Relaxed structures from a DFT study of S on O's site next to interstitial O in HfO2 (P21/c); on the O site with 3 Hf at 2.04 to 2.14 Å

They can include metastable forms, forms that only their symmetry keeps from distorting, and reference structures, such as a clean host or a free molecule. Many lattices were held, and may come from another functional. Learned potentials proposed many of the starting structures, and made any amorphous part.

A supercell with the defect (48 Hf, 96 O and 1 S atoms, charge -2), relaxed in r2SCAN:
145
Lattice="-4.2489 10.3633 -5.2169 4.2489 10.3633 5.2169 11.0918 -5.1816 -5.2374" pbc="T T T"
Hf 7.774 5.424 -9.009
O 6.146 6.49 -7.948
O 6.671 9.02 -7.76
O 6.641 3.849 -7.735
O 8.481 11.241 -7.066
O 8.451 0.889 -7.043
O 3.366 6.007 -7.019
O 8.469 5.994 -7.044
Hf 5.088 10.13 -6.783
Hf 5.084 4.898 -6.707
Hf 7.3 7.511 -6.357
Hf 7.264 2.403 -6.302
Hf 2.222 7.496 -6.303
O -0.938 8.306 -6.115
O 9.016 8.622 -6.076
O 8.991 -1.702 -6.038
O 9.026 3.455 -6.047
O 3.921 8.622 -6.048
O 3.834 3.442 -5.934
O 10.841 1.282 -5.363
O 10.835 6.428 -5.353
O 5.723 11.62 -5.378
O 10.87 11.613 -5.366
O 10.766 -3.873 -5.343
O 5.779 1.246 -5.341
O 0.676 6.359 -5.308
O 5.711 6.421 -5.344
O 0.648 11.614 -5.312
O 6.225 9.08 -5.166
O 6.212 3.908 -5.121
O 1.187 9.091 -5.086
O 8.075 12.029 -4.563
O 8.027 6.86 -4.453
O 8.075 1.718 -4.426
O 2.939 6.928 -4.396
O 2.949 12.086 -4.41
Hf 9.79 -2.4 -4.157
Hf 9.77 2.819 -4.161
Hf 9.733 7.972 -4.156
O -2.325 12.364 -4.176
Hf 4.659 13.172 -4.16
Hf 9.741 13.164 -4.159
Hf -0.445 7.944 -4.134
Hf 4.667 7.987 -4.147
Hf -0.488 13.192 -4.087
Hf 4.306 2.614 -4.024
Hf 6.874 10.577 -3.797
Hf 6.894 0.224 -3.738
Hf 11.992 0.229 -3.735
Hf 6.819 5.344 -3.723
Hf 1.771 5.378 -3.699
Hf 11.986 5.405 -3.708
Hf 1.777 10.588 -3.674
Hf 11.954 10.584 -3.713
Hf 6.869 15.751 -3.711
O 8.606 -0.863 -3.447
O 8.567 4.307 -3.43
O 3.547 4.433 -3.448
O 8.556 9.444 -3.443
O -1.604 9.486 -3.45
O 3.499 9.5 -3.42
O 8.534 14.6 -3.377
O 3.481 14.669 -3.431
O 2.604 2.097 -2.881
O 10.422 1.339 -2.759
O 5.296 11.668 -2.765
O 10.401 11.703 -2.752
O 5.317 1.245 -2.702
O 0.188 6.524 -2.72
O 5.309 6.532 -2.724
O 10.396 6.528 -2.738
O 0.19 11.692 -2.712
O 5.295 16.845 -2.726
O 5.886 -1.409 -2.518
O 5.767 3.814 -2.466
O 0.609 3.921 -2.532
O 10.883 3.866 -2.537
O 0.697 9.033 -2.502
O 5.812 9.039 -2.52
O 10.859 9.052 -2.492
O 0.667 14.195 -2.483
O 5.779 14.188 -2.536
O 7.716 11.376 -2.112
O 7.622 0.866 -1.813
O 2.495 6.048 -1.793
O 7.602 6.055 -1.81
O 12.71 6.06 -1.817
O 2.512 11.235 -1.792
O 2.469 16.328 -1.779
Hf 4.418 -0.319 -1.469
Hf -0.94 4.995 -1.528
Hf 4.248 4.989 -1.522
Hf 9.319 4.98 -1.548
Hf -0.894 10.135 -1.532
Hf 4.24 10.141 -1.517
Hf 9.283 10.194 -1.53
Hf -0.894 15.343 -1.519
Hf 4.232 15.298 -1.526
Hf 6.437 12.66 -1.177
Hf 6.438 2.378 -1.091
Hf 11.556 2.388 -1.145
Hf 1.356 2.523 -1.139
Hf 1.327 7.563 -1.094
Hf 6.439 7.577 -1.091
Hf 11.534 7.57 -1.098
Hf 1.313 12.733 -1.075
Hf 1.373 17.919 -1.104
S 2.123 0.253 -0.968
O 8.159 3.461 -0.823
O 13.233 3.507 -0.84
O 3.051 8.646 -0.825
O 8.134 8.68 -0.789
O 3.047 13.806 -0.816
O 3.061 3.533 -0.736
O 9.964 6.442 -0.125
O 4.876 6.453 -0.118
O 4.881 11.652 -0.12
O 5.378 3.928 0.128
O 10.471 3.929 0.081
O 0.223 3.975 0.072
O 0.249 9.117 0.102
O 5.361 9.132 0.092
O 10.453 9.1 0.114
O 5.39 14.238 0.104
O 0.221 14.275 0.125
O 0.157 19.415 0.131
O 7.425 11.51 0.266
O 2.055 6.935 0.802
O 7.178 6.912 0.817
O 12.281 6.903 0.807
O 2.053 12.097 0.805
O 2.051 17.289 0.826
Hf 3.801 8.002 1.079
Hf 8.899 7.994 1.1
Hf 3.793 13.171 1.084
Hf 6.006 5.388 1.52
Hf 6.079 10.664 1.574
O 2.671 4.424 1.787
O 2.594 9.502 1.79
O 2.573 14.678 1.79
O 7.756 9.485 1.91
O 4.455 6.5 2.493
O 4.352 11.698 2.474
O 4.871 8.951 2.661
Hf 3.389 10.175 3.688
